Relaxed surfaces of ScRuP (Pnma)

Miller indices refer to the conventional cell with roughly a = 6.4 Å, b = 3.8 Å, c = 7.2 Å. A slab's termination, or an adsorbate's site, needn't be the most stable one. Unless it was free, the lattice is the bulk crystal's, which may come from another functional.

A (101) slab (12 P, 12 Ru and 12 Sc atoms), relaxed in r2SCAN:
36
Lattice="3.9129 0 0 0 9.647 0 0 0 27.7063" pbc="T T F"
P 0.978 7.27 7.491
Sc 2.935 9.131 7.486
Sc 0.978 4.549 7.726
Ru 2.935 2.319 8.157
P 0.978 1.13 8.576
Ru 2.935 6.586 8.62
P 2.935 4.284 9.506
Ru 0.978 8.522 9.507
Ru 0.978 3.067 10.093
Sc 2.935 0.927 10.508
Sc 0.978 5.908 10.687
P 2.935 7.796 10.678
P 0.978 1.847 12.233
Sc 2.935 3.746 12.249
Sc 0.978 8.723 12.436
Ru 2.935 6.612 12.816
Ru 2.935 1.111 13.419
P 0.978 5.344 13.401
Ru 0.978 3.08 14.287
P 2.935 8.494 14.305
Ru 0.978 7.226 14.891
Sc 2.935 5.115 15.27
Sc 0.978 0.445 15.458
P 2.935 2.344 15.473
P 0.978 6.042 17.029
Sc 2.935 7.93 17.019
Sc 0.978 3.264 17.199
Ru 2.935 1.124 17.613
Ru 2.935 5.316 18.199
P 0.978 9.554 18.2
P 2.935 3.061 19.13
Ru 0.978 7.252 19.086
Ru 0.978 1.872 19.549
Sc 2.935 9.289 19.98
Sc 0.978 4.707 20.22
P 2.935 6.568 20.216

A (112) slab (20 P, 20 Ru and 20 Sc atoms), relaxed in r2SCAN:
60
Lattice="7.466 0 0 -3.3645 9.8517 0 0 0 26.0893" pbc="T T F"
P 2.364 2.415 7.702
P -0.43 4.953 7.662
Ru 1.016 6.872 7.715
Sc 4.458 4.041 7.831
Sc 2.961 8.95 7.947
Ru 1.717 0.252 8.18
Ru 4.348 1.289 8.339
Sc -0.283 2.286 8.352
Sc -1.76 7.12 8.543
P 3.109 6.339 8.638
P 0.294 8.885 8.617
Ru 1.654 4.399 8.702
Ru -0.999 4.623 9.943
P 0.321 0.147 10.024
P 5.134 2.667 10.09
Sc 2.436 1.86 10.312
Sc 0.976 6.754 10.31
Ru 3.781 7.776 10.532
Ru -0.991 8.838 10.658
Sc 5.128 0.046 10.812
Sc 3.699 4.879 10.921
P 1.031 4.123 11.063
P -1.692 6.608 11.169
Ru -0.328 2.147 11.267
Ru 4.439 2.364 12.351
P 3.06 0.4 12.542
P 2.405 7.762 12.498
Sc -2.958 9.476 12.709
Sc -1.059 4.464 12.823
Ru 1.742 5.506 12.963
Ru 4.41 6.6 13.127
Sc -0.255 7.642 13.266
Sc 1.644 2.63 13.381
P 6.457 1.855 13.547
P 3.747 4.344 13.591
Ru 1.713 9.742 13.738
Ru 2.379 0.107 14.822
P 0.378 5.499 14.921
P -2.344 7.983 15.026
Sc 2.454 7.227 15.168
Sc 4.388 2.208 15.277
Ru -0.322 3.269 15.431
Ru 2.371 4.33 15.558
Sc 7.081 0.394 15.777
Sc 5.177 5.353 15.779
P 1.018 9.439 15.999
P 1.73 2.108 16.065
Ru -0.315 7.483 16.146
Ru 4.498 7.708 17.388
P 5.858 3.221 17.473
Sc 0.446 4.987 17.546
P 3.043 5.767 17.452
Sc -1.03 9.821 17.738
Ru 5.168 0.965 17.75
Ru 0.334 2.002 17.909
Sc 3.191 3.157 18.142
Sc 1.695 8.065 18.258
Ru 5.136 5.234 18.374
P -0.884 7.153 18.428
P 3.789 9.691 18.387

A (210) slab (20 P, 20 Ru and 20 Sc atoms), relaxed in r2SCAN:
60
Lattice="7.255 0 0 0 10.0833 0 0 0 26.3298" pbc="T T F"
P 0.901 0.401 7.477
P 2.727 5.443 7.477
Sc 2.244 2.778 7.772
Sc 1.384 7.82 7.772
Ru 0.498 4.967 8.269
Ru 3.129 10.008 8.269
Ru 6.822 2.129 8.497
Ru 4.06 7.171 8.497
Sc 4.987 4.441 8.7
Sc 5.895 9.483 8.7
P 4.51 1.711 8.955
P 6.373 6.752 8.955
P 0.865 3.435 9.924
P 2.762 8.477 9.924
Sc 1.29 0.677 10.16
Sc 2.337 5.718 10.16
Ru 3.153 2.897 10.556
Ru 0.475 7.939 10.556
Ru 4.093 0.145 10.837
Ru 6.79 5.186 10.837
Sc 5.916 2.34 11.193
Sc 4.967 7.382 11.193
P 4.516 4.649 11.48
P 6.367 9.691 11.48
P 2.739 1.414 12.381
P 0.888 6.456 12.381
Sc 1.312 3.723 12.635
Sc 2.316 8.764 12.635
Ru 0.433 0.883 13.018
Ru 3.194 5.924 13.018
Ru 4.061 3.186 13.311
Ru 6.822 8.228 13.311
Sc 4.939 0.346 13.695
Sc 5.943 5.388 13.695
P 6.367 2.655 13.949
P 4.516 7.696 13.949
P 2.739 4.461 14.85
P 0.888 9.503 14.85
Sc 2.288 1.728 15.137
Sc 1.339 6.77 15.137
Ru 0.465 3.924 15.492
Ru 3.162 8.966 15.492
Ru 6.78 1.171 15.774
Ru 4.102 6.213 15.774
Sc 4.918 3.392 16.17
Sc 5.965 8.434 16.17
P 4.493 0.634 16.406
P 6.39 5.675 16.406
P 0.882 2.358 17.375
P 2.745 7.4 17.375
Sc 2.268 4.67 17.63
Sc 1.36 9.711 17.63
Ru 3.195 1.94 17.833
Ru 0.433 6.981 17.833
Ru 6.757 4.144 18.061
Ru 4.126 9.186 18.061
Sc 5.871 1.291 18.558
Sc 5.011 6.332 18.558
P 4.528 3.668 18.853
P 6.354 8.71 18.853

A (001) slab (8 P, 8 Ru and 8 Sc atoms), relaxed in r2SCAN:
24
Lattice="3.9129 0 0 0 6.3585 0 0 0 28.4323" pbc="T T F"
Sc 0.978 3.313 7.565
P 2.935 1.42 8.042
Ru 2.935 5.4 8.49
Ru 0.978 0.998 9.183
P 0.978 4.967 9.675
Sc 2.935 3.101 10.132
Sc 2.935 6.202 11.12
P 0.978 1.769 11.515
Ru 0.978 4.144 11.95
Ru 2.935 2.183 12.848
P 2.935 4.546 13.299
Sc 0.978 0.108 13.734
Sc 0.978 3.288 14.698
P 2.935 1.366 15.133
Ru 2.935 5.362 15.584
Ru 0.978 0.965 16.482
P 0.978 4.949 16.918
Sc 2.935 3.023 17.312
Sc 2.935 6.28 18.3
P 0.978 1.788 18.757
Ru 0.978 4.177 19.249
Ru 2.935 2.22 19.942
P 2.935 4.599 20.39
Sc 0.978 0.134 20.867
